Relaxed structures from a DFT study of Ir(cyclo[CCHCHCHCH])(CO)2 adsorbed on Ir(111)

They can include metastable forms and reference structures, such as a clean host or a free molecule. Learned potentials proposed many of the starting structures, and made any amorphous part.

A slab (C7H4Ir151O2), relaxed in rev-vdW-DF2 with the first 100 atoms held:
164
Lattice="13.643 0 0 -6.8215 11.8152 0 0 0 30" pbc="T T F"
Ir 1.364 0.788 6
Ir 4.093 0.788 6
Ir 6.821 0.788 6
Ir 9.55 0.788 6
Ir 12.279 0.788 6
Ir 0 3.151 6
Ir 2.729 3.151 6
Ir 5.457 3.151 6
Ir 8.186 3.151 6
Ir 10.914 3.151 6
Ir -1.364 5.514 6
Ir 1.364 5.514 6
Ir 4.093 5.514 6
Ir 6.822 5.514 6
Ir 9.55 5.514 6
Ir -2.729 7.877 6
Ir 0 7.877 6
Ir 2.729 7.877 6
Ir 5.457 7.877 6
Ir 8.186 7.877 6
Ir -4.093 10.24 6
Ir -1.364 10.24 6
Ir 1.364 10.24 6
Ir 4.093 10.24 6
Ir 6.822 10.24 6
Ir 0 0 8.228
Ir 2.729 0 8.228
Ir 5.457 0 8.228
Ir 8.186 0 8.228
Ir 10.914 0 8.228
Ir -1.364 2.363 8.228
Ir 1.364 2.363 8.228
Ir 4.093 2.363 8.228
Ir 6.822 2.363 8.228
Ir 9.55 2.363 8.228
Ir -2.729 4.726 8.228
Ir 0 4.726 8.228
Ir 2.729 4.726 8.228
Ir 5.457 4.726 8.228
Ir 8.186 4.726 8.228
Ir -4.093 7.089 8.228
Ir -1.364 7.089 8.228
Ir 1.364 7.089 8.228
Ir 4.093 7.089 8.228
Ir 6.821 7.089 8.228
Ir -5.457 9.452 8.228
Ir -2.729 9.452 8.228
Ir 0 9.452 8.228
Ir 2.729 9.452 8.228
Ir 5.457 9.452 8.228
Ir 0 1.575 10.456
Ir 2.729 1.575 10.456
Ir 5.457 1.575 10.456
Ir 8.186 1.575 10.456
Ir 10.914 1.575 10.456
Ir -1.364 3.938 10.456
Ir 1.364 3.938 10.456
Ir 4.093 3.938 10.456
Ir 6.822 3.938 10.456
Ir 9.55 3.938 10.456
Ir -2.729 6.301 10.456
Ir 0 6.301 10.456
Ir 2.729 6.301 10.456
Ir 5.457 6.301 10.456
Ir 8.186 6.301 10.456
Ir -4.093 8.665 10.456
Ir -1.364 8.665 10.456
Ir 1.364 8.665 10.456
Ir 4.093 8.665 10.456
Ir 6.821 8.665 10.456
Ir -5.457 11.027 10.456
Ir -2.729 11.027 10.456
Ir 0 11.027 10.456
Ir 2.729 11.027 10.456
Ir 5.457 11.027 10.456
Ir 1.364 0.788 12.684
Ir 4.093 0.788 12.684
Ir 6.821 0.788 12.684
Ir 9.55 0.788 12.684
Ir 12.279 0.788 12.684
Ir 0 3.151 12.684
Ir 2.729 3.151 12.684
Ir 5.457 3.151 12.684
Ir 8.186 3.151 12.684
Ir 10.914 3.151 12.684
Ir -1.364 5.514 12.684
Ir 1.364 5.514 12.684
Ir 4.093 5.514 12.684
Ir 6.822 5.514 12.684
Ir 9.55 5.514 12.684
Ir -2.729 7.877 12.684
Ir 0 7.877 12.684
Ir 2.729 7.877 12.684
Ir 5.457 7.877 12.684
Ir 8.186 7.877 12.684
Ir -4.093 10.24 12.684
Ir -1.364 10.24 12.684
Ir 1.364 10.24 12.684
Ir 4.093 10.24 12.684
Ir 6.822 10.24 12.684
Ir 5.463 0.002 14.898
Ir 8.19 0.001 14.909
Ir 1.366 2.354 14.897
Ir 4.101 2.361 14.897
Ir 6.826 2.398 14.941
Ir 9.55 2.356 14.903
Ir 12.28 2.351 14.897
Ir 0 4.722 14.893
Ir 2.73 4.725 14.897
Ir 5.463 4.723 14.906
Ir 8.18 4.726 14.911
Ir 10.913 4.721 14.904
Ir -1.363 7.088 14.893
Ir 1.37 7.089 14.895
Ir 4.08 7.113 14.889
Ir 6.808 7.087 14.902
Ir 9.54 7.087 14.907
Ir -2.733 9.449 14.892
Ir 2.744 9.443 14.923
Ir 5.455 9.444 14.925
Ir 8.162 9.436 14.924
Ir 0.004 9.453 14.897
Ir -4.096 11.809 14.9
Ir 4.106 11.799 14.916
Ir 6.813 11.799 14.916
Ir 5.403 6.238 17.037
Ir 0.004 1.583 17.085
Ir 2.729 1.568 17.085
Ir 5.444 1.561 17.088
Ir 8.196 1.569 17.088
Ir 10.922 1.576 17.086
Ir -1.358 3.936 17.08
Ir 1.358 3.931 17.082
Ir 4.059 3.909 17.077
Ir 9.575 3.908 17.086
Ir -2.71 6.301 17.073
Ir -0.005 6.295 17.082
Ir 2.703 6.28 17.064
Ir 8.257 6.303 17.078
Ir -4.057 8.661 17.072
Ir -1.362 8.664 17.084
Ir 1.335 8.652 17.078
Ir -5.42 11.043 17.07
Ir -2.72 11.03 17.083
Ir -0.006 11.021 17.084
Ir 2.694 11.047 17.072
Ir 6.845 8.662 17.226
Ir 5.486 11.036 17.198
Ir 4.052 8.656 17.259
Ir 6.819 3.935 17.402
Ir 6.863 6.068 19.211
C 5.552 10.329 19.245
C 6.062 7.961 19.288
C 4.577 8.144 19.306
C 6.642 9.287 19.3
C 4.287 9.55 19.307
C 6.57 3.943 19.357
H 3.915 7.38 19.714
H 7.622 9.513 19.726
H 3.361 9.982 19.689
H 5.642 11.205 19.898
O 6.311 3.288 20.301
C 8.064 6.214 20.631
O 8.854 6.35 21.465

A slab (C7H4Ir151O2), relaxed in rev-vdW-DF2 with the first 100 atoms held:
164
Lattice="13.643 0 0 -6.8215 11.8152 0 0 0 30" pbc="T T F"
Ir 1.364 0.788 6
Ir 4.093 0.788 6
Ir 6.821 0.788 6
Ir 9.55 0.788 6
Ir 12.279 0.788 6
Ir 0 3.151 6
Ir 2.729 3.151 6
Ir 5.457 3.151 6
Ir 8.186 3.151 6
Ir 10.914 3.151 6
Ir -1.364 5.514 6
Ir 1.364 5.514 6
Ir 4.093 5.514 6
Ir 6.822 5.514 6
Ir 9.55 5.514 6
Ir -2.729 7.877 6
Ir 0 7.877 6
Ir 2.729 7.877 6
Ir 5.457 7.877 6
Ir 8.186 7.877 6
Ir -4.093 10.24 6
Ir -1.364 10.24 6
Ir 1.364 10.24 6
Ir 4.093 10.24 6
Ir 6.822 10.24 6
Ir 0 0 8.228
Ir 2.729 0 8.228
Ir 5.457 0 8.228
Ir 8.186 0 8.228
Ir 10.914 0 8.228
Ir -1.364 2.363 8.228
Ir 1.364 2.363 8.228
Ir 4.093 2.363 8.228
Ir 6.822 2.363 8.228
Ir 9.55 2.363 8.228
Ir -2.729 4.726 8.228
Ir 0 4.726 8.228
Ir 2.729 4.726 8.228
Ir 5.457 4.726 8.228
Ir 8.186 4.726 8.228
Ir -4.093 7.089 8.228
Ir -1.364 7.089 8.228
Ir 1.364 7.089 8.228
Ir 4.093 7.089 8.228
Ir 6.821 7.089 8.228
Ir -5.457 9.452 8.228
Ir -2.729 9.452 8.228
Ir 0 9.452 8.228
Ir 2.729 9.452 8.228
Ir 5.457 9.452 8.228
Ir 0 1.575 10.456
Ir 2.729 1.575 10.456
Ir 5.457 1.575 10.456
Ir 8.186 1.575 10.456
Ir 10.914 1.575 10.456
Ir -1.364 3.938 10.456
Ir 1.364 3.938 10.456
Ir 4.093 3.938 10.456
Ir 6.822 3.938 10.456
Ir 9.55 3.938 10.456
Ir -2.729 6.301 10.456
Ir 0 6.301 10.456
Ir 2.729 6.301 10.456
Ir 5.457 6.301 10.456
Ir 8.186 6.301 10.456
Ir -4.093 8.665 10.456
Ir -1.364 8.665 10.456
Ir 1.364 8.665 10.456
Ir 4.093 8.665 10.456
Ir 6.821 8.665 10.456
Ir -5.457 11.027 10.456
Ir -2.729 11.027 10.456
Ir 0 11.027 10.456
Ir 2.729 11.027 10.456
Ir 5.457 11.027 10.456
Ir 1.364 0.788 12.684
Ir 4.093 0.788 12.684
Ir 6.821 0.788 12.684
Ir 9.55 0.788 12.684
Ir 12.279 0.788 12.684
Ir 0 3.151 12.684
Ir 2.729 3.151 12.684
Ir 5.457 3.151 12.684
Ir 8.186 3.151 12.684
Ir 10.914 3.151 12.684
Ir -1.364 5.514 12.684
Ir 1.364 5.514 12.684
Ir 4.093 5.514 12.684
Ir 6.822 5.514 12.684
Ir 9.55 5.514 12.684
Ir -2.729 7.877 12.684
Ir 0 7.877 12.684
Ir 2.729 7.877 12.684
Ir 5.457 7.877 12.684
Ir 8.186 7.877 12.684
Ir -4.093 10.24 12.684
Ir -1.364 10.24 12.684
Ir 1.364 10.24 12.684
Ir 4.093 10.24 12.684
Ir 6.822 10.24 12.684
Ir 0.008 0.001 14.898
Ir 2.731 0.023 14.902
Ir 5.46 0.017 14.939
Ir 8.187 0.011 14.888
Ir 10.918 0.002 14.898
Ir -1.356 2.363 14.898
Ir 1.379 2.361 14.913
Ir 4.102 2.362 14.926
Ir 6.806 2.357 14.909
Ir 9.549 2.364 14.899
Ir -2.722 4.729 14.896
Ir 0.008 4.724 14.905
Ir 2.747 4.716 14.923
Ir 5.446 4.71 14.922
Ir 8.18 4.721 14.907
Ir -4.091 7.09 14.896
Ir -1.36 7.103 14.91
Ir 1.367 7.088 14.902
Ir 4.096 7.08 14.895
Ir 6.823 7.083 14.899
Ir -5.453 9.454 14.896
Ir -2.722 9.454 14.91
Ir -0.004 9.461 14.917
Ir 2.73 9.451 14.898
Ir 5.46 9.451 14.896
Ir -0.016 1.571 17.081
Ir 8.23 1.575 17.071
Ir 10.924 1.576 17.086
Ir -1.366 3.938 17.084
Ir 6.863 3.949 17.066
Ir 9.564 3.945 17.083
Ir 1.324 3.962 17.067
Ir -2.731 6.301 17.086
Ir -0.002 6.303 17.086
Ir 2.732 6.323 17.081
Ir 5.462 6.332 17.079
Ir 8.19 6.298 17.084
Ir -4.11 8.639 17.084
Ir -1.361 8.666 17.123
Ir 1.373 8.651 17.09
Ir 4.103 8.664 17.082
Ir 6.815 8.662 17.084
Ir -5.476 11.016 17.079
Ir -2.819 10.962 17.075
Ir 0.091 10.989 17.104
Ir 2.743 11.028 17.076
Ir 5.457 11.025 17.08
Ir 2.708 1.548 17.155
Ir 5.491 1.565 17.316
Ir 4.08 3.966 17.269
C 3.253 1.811 19.208
Ir -1.443 11.239 19.232
C 4.681 1.342 19.272
C 3.342 3.299 19.293
C 5.552 2.491 19.357
C 4.715 3.715 19.353
H 2.514 3.905 19.663
H 2.51 1.306 19.837
H 6.561 2.476 19.771
H 5.053 4.65 19.799
C -2.695 10.428 20.372
C 0.032 11.392 20.429
O -3.449 9.893 21.063
O 0.922 11.469 21.157

A slab (C7H4Ir151O2), relaxed in rev-vdW-DF2 with the first 100 atoms held:
164
Lattice="13.643 0 0 -6.8215 11.8152 0 0 0 30" pbc="T T F"
Ir 1.364 0.788 6
Ir 4.093 0.788 6
Ir 6.821 0.788 6
Ir 9.55 0.788 6
Ir 12.279 0.788 6
Ir 0 3.151 6
Ir 2.729 3.151 6
Ir 5.457 3.151 6
Ir 8.186 3.151 6
Ir 10.914 3.151 6
Ir -1.364 5.514 6
Ir 1.364 5.514 6
Ir 4.093 5.514 6
Ir 6.822 5.514 6
Ir 9.55 5.514 6
Ir -2.729 7.877 6
Ir 0 7.877 6
Ir 2.729 7.877 6
Ir 5.457 7.877 6
Ir 8.186 7.877 6
Ir -4.093 10.24 6
Ir -1.364 10.24 6
Ir 1.364 10.24 6
Ir 4.093 10.24 6
Ir 6.822 10.24 6
Ir 0 0 8.228
Ir 2.729 0 8.228
Ir 5.457 0 8.228
Ir 8.186 0 8.228
Ir 10.914 0 8.228
Ir -1.364 2.363 8.228
Ir 1.364 2.363 8.228
Ir 4.093 2.363 8.228
Ir 6.822 2.363 8.228
Ir 9.55 2.363 8.228
Ir -2.729 4.726 8.228
Ir 0 4.726 8.228
Ir 2.729 4.726 8.228
Ir 5.457 4.726 8.228
Ir 8.186 4.726 8.228
Ir -4.093 7.089 8.228
Ir -1.364 7.089 8.228
Ir 1.364 7.089 8.228
Ir 4.093 7.089 8.228
Ir 6.821 7.089 8.228
Ir -5.457 9.452 8.228
Ir -2.729 9.452 8.228
Ir 0 9.452 8.228
Ir 2.729 9.452 8.228
Ir 5.457 9.452 8.228
Ir 0 1.575 10.456
Ir 2.729 1.575 10.456
Ir 5.457 1.575 10.456
Ir 8.186 1.575 10.456
Ir 10.914 1.575 10.456
Ir -1.364 3.938 10.456
Ir 1.364 3.938 10.456
Ir 4.093 3.938 10.456
Ir 6.822 3.938 10.456
Ir 9.55 3.938 10.456
Ir -2.729 6.301 10.456
Ir 0 6.301 10.456
Ir 2.729 6.301 10.456
Ir 5.457 6.301 10.456
Ir 8.186 6.301 10.456
Ir -4.093 8.665 10.456
Ir -1.364 8.665 10.456
Ir 1.364 8.665 10.456
Ir 4.093 8.665 10.456
Ir 6.821 8.665 10.456
Ir -5.457 11.027 10.456
Ir -2.729 11.027 10.456
Ir 0 11.027 10.456
Ir 2.729 11.027 10.456
Ir 5.457 11.027 10.456
Ir 1.364 0.788 12.684
Ir 4.093 0.788 12.684
Ir 6.821 0.788 12.684
Ir 9.55 0.788 12.684
Ir 12.279 0.788 12.684
Ir 0 3.151 12.684
Ir 2.729 3.151 12.684
Ir 5.457 3.151 12.684
Ir 8.186 3.151 12.684
Ir 10.914 3.151 12.684
Ir -1.364 5.514 12.684
Ir 1.364 5.514 12.684
Ir 4.093 5.514 12.684
Ir 6.822 5.514 12.684
Ir 9.55 5.514 12.684
Ir -2.729 7.877 12.684
Ir 0 7.877 12.684
Ir 2.729 7.877 12.684
Ir 5.457 7.877 12.684
Ir 8.186 7.877 12.684
Ir -4.093 10.24 12.684
Ir -1.364 10.24 12.684
Ir 1.364 10.24 12.684
Ir 4.093 10.24 12.684
Ir 6.822 10.24 12.684
Ir -0.001 0.003 14.901
Ir 2.733 0.001 14.898
Ir 8.184 0.001 14.934
Ir 10.904 0.004 14.904
Ir -1.365 2.364 14.895
Ir 1.37 2.365 14.892
Ir 4.104 2.367 14.899
Ir 9.532 2.358 14.917
Ir -2.729 4.726 14.901
Ir 0.006 4.73 14.893
Ir 2.742 4.726 14.906
Ir 5.474 4.719 14.924
Ir 8.175 4.709 14.922
Ir -4.09 7.086 14.898
Ir -1.357 7.095 14.895
Ir 1.368 7.096 14.899
Ir 4.095 7.092 14.907
Ir 6.824 7.084 14.896
Ir -5.456 9.453 14.895
Ir -2.722 9.452 14.892
Ir 0.004 9.467 14.917
Ir 2.725 9.462 14.904
Ir 5.455 9.457 14.895
Ir -1.353 11.805 14.889
Ir 6.836 2.353 14.956
Ir 5.368 1.524 17.048
Ir 0.008 1.582 17.08
Ir 2.709 1.582 17.08
Ir 10.964 1.605 17.061
Ir 1.366 3.94 17.082
Ir 4.071 3.939 17.09
Ir -1.348 3.953 17.082
Ir 9.597 3.968 17.078
Ir -2.716 6.31 17.084
Ir 0.002 6.303 17.082
Ir 2.729 6.306 17.086
Ir 5.445 6.337 17.079
Ir 8.207 6.35 17.075
Ir -1.38 8.649 17.085
Ir 1.368 8.638 17.073
Ir -4.093 8.674 17.079
Ir 4.092 8.676 17.082
Ir 6.827 8.675 17.08
Ir -5.462 11.028 17.082
Ir -2.739 11.018 17.075
Ir 5.474 11.032 17.081
Ir -0.057 10.998 17.182
Ir 2.776 11.011 17.182
Ir 8.221 1.596 17.303
Ir 6.854 4.03 17.283
C 1.882 11.768 18.807
C 7.099 4.26 19.248
C 0.567 11.214 19.236
Ir 6.364 2.302 19.285
C 8.946 1.178 19.522
H 9.916 1.673 19.603
H 0.569 10.184 19.622
O 7.463 4.994 20.095
C 6.841 0.396 20.22
C 7.871 1.385 20.497
C 5.028 2.634 20.524
H 6.117 0.074 20.968
O 4.158 2.815 21.267
H 8.029 1.893 21.45

A slab (C7H4Ir151O2), relaxed in rev-vdW-DF2 with the first 100 atoms held:
164
Lattice="13.643 0 0 -6.8215 11.8152 0 0 0 30" pbc="T T F"
Ir 1.364 0.788 6
Ir 4.093 0.788 6
Ir 6.821 0.788 6
Ir 9.55 0.788 6
Ir 12.279 0.788 6
Ir 0 3.151 6
Ir 2.729 3.151 6
Ir 5.457 3.151 6
Ir 8.186 3.151 6
Ir 10.914 3.151 6
Ir -1.364 5.514 6
Ir 1.364 5.514 6
Ir 4.093 5.514 6
Ir 6.822 5.514 6
Ir 9.55 5.514 6
Ir -2.729 7.877 6
Ir 0 7.877 6
Ir 2.729 7.877 6
Ir 5.457 7.877 6
Ir 8.186 7.877 6
Ir -4.093 10.24 6
Ir -1.364 10.24 6
Ir 1.364 10.24 6
Ir 4.093 10.24 6
Ir 6.822 10.24 6
Ir 0 0 8.228
Ir 2.729 0 8.228
Ir 5.457 0 8.228
Ir 8.186 0 8.228
Ir 10.914 0 8.228
Ir -1.364 2.363 8.228
Ir 1.364 2.363 8.228
Ir 4.093 2.363 8.228
Ir 6.822 2.363 8.228
Ir 9.55 2.363 8.228
Ir -2.729 4.726 8.228
Ir 0 4.726 8.228
Ir 2.729 4.726 8.228
Ir 5.457 4.726 8.228
Ir 8.186 4.726 8.228
Ir -4.093 7.089 8.228
Ir -1.364 7.089 8.228
Ir 1.364 7.089 8.228
Ir 4.093 7.089 8.228
Ir 6.821 7.089 8.228
Ir -5.457 9.452 8.228
Ir -2.729 9.452 8.228
Ir 0 9.452 8.228
Ir 2.729 9.452 8.228
Ir 5.457 9.452 8.228
Ir 0 1.575 10.456
Ir 2.729 1.575 10.456
Ir 5.457 1.575 10.456
Ir 8.186 1.575 10.456
Ir 10.914 1.575 10.456
Ir -1.364 3.938 10.456
Ir 1.364 3.938 10.456
Ir 4.093 3.938 10.456
Ir 6.822 3.938 10.456
Ir 9.55 3.938 10.456
Ir -2.729 6.301 10.456
Ir 0 6.301 10.456
Ir 2.729 6.301 10.456
Ir 5.457 6.301 10.456
Ir 8.186 6.301 10.456
Ir -4.093 8.665 10.456
Ir -1.364 8.665 10.456
Ir 1.364 8.665 10.456
Ir 4.093 8.665 10.456
Ir 6.821 8.665 10.456
Ir -5.457 11.027 10.456
Ir -2.729 11.027 10.456
Ir 0 11.027 10.456
Ir 2.729 11.027 10.456
Ir 5.457 11.027 10.456
Ir 1.364 0.788 12.684
Ir 4.093 0.788 12.684
Ir 6.821 0.788 12.684
Ir 9.55 0.788 12.684
Ir 12.279 0.788 12.684
Ir 0 3.151 12.684
Ir 2.729 3.151 12.684
Ir 5.457 3.151 12.684
Ir 8.186 3.151 12.684
Ir 10.914 3.151 12.684
Ir -1.364 5.514 12.684
Ir 1.364 5.514 12.684
Ir 4.093 5.514 12.684
Ir 6.822 5.514 12.684
Ir 9.55 5.514 12.684
Ir -2.729 7.877 12.684
Ir 0 7.877 12.684
Ir 2.729 7.877 12.684
Ir 5.457 7.877 12.684
Ir 8.186 7.877 12.684
Ir -4.093 10.24 12.684
Ir -1.364 10.24 12.684
Ir 1.364 10.24 12.684
Ir 4.093 10.24 12.684
Ir 6.822 10.24 12.684
Ir 0.001 0.014 14.921
Ir 2.72 0.003 14.904
Ir 5.454 0.001 14.895
Ir 10.917 0.001 14.893
Ir -1.347 2.357 14.919
Ir 4.085 2.377 14.915
Ir 6.816 2.367 14.889
Ir 9.551 2.365 14.897
Ir -2.723 4.722 14.9
Ir 0.023 4.709 14.92
Ir 2.724 4.728 14.928
Ir 5.441 4.721 14.913
Ir 8.181 4.728 14.893
Ir -1.356 7.082 14.905
Ir 1.378 7.072 14.917
Ir 4.079 7.078 14.914
Ir 6.815 7.086 14.901
Ir 9.549 7.088 14.891
Ir 0.001 9.446 14.897
Ir 2.729 9.443 14.892
Ir -5.459 9.464 14.902
Ir -2.727 9.45 14.89
Ir 5.458 9.453 14.898
Ir 1.363 11.813 14.894
Ir 1.361 2.372 14.953
Ir 2.822 1.519 17.06
Ir 5.478 1.573 17.073
Ir 8.175 1.574 17.078
Ir 10.857 1.574 17.069
Ir 6.84 3.934 17.077
Ir 9.536 3.945 17.083
Ir -1.408 3.955 17.074
Ir -2.745 6.308 17.081
Ir -0.04 6.314 17.062
Ir 5.499 6.329 17.063
Ir 8.19 6.303 17.079
Ir -4.092 8.663 17.08
Ir -1.366 8.665 17.08
Ir 1.353 8.698 17.071
Ir 4.092 8.688 17.075
Ir 6.825 8.668 17.083
Ir -5.446 11.004 17.102
Ir -2.721 11.002 17.08
Ir 0 11.026 17.082
Ir 2.714 11.028 17.079
Ir 5.426 10.99 17.077
Ir 4.13 3.934 17.168
Ir -0.126 1.534 17.269
Ir 1.345 3.964 17.321
Ir 2.746 6.355 17.263
C -0.39 1.468 19.226
C 3.634 4.298 19.22
Ir 1.65 1.892 19.275
C 2.227 3.79 19.317
C 3.497 5.784 19.281
C 2.109 6.152 19.345
C 1.308 4.903 19.364
H 4.303 6.422 19.646
H 0.307 4.858 19.794
H 1.739 7.083 19.773
H 4.395 3.827 19.852
O 12.501 1.375 20.13
C 2.452 1.128 20.761
O 2.998 0.635 21.657
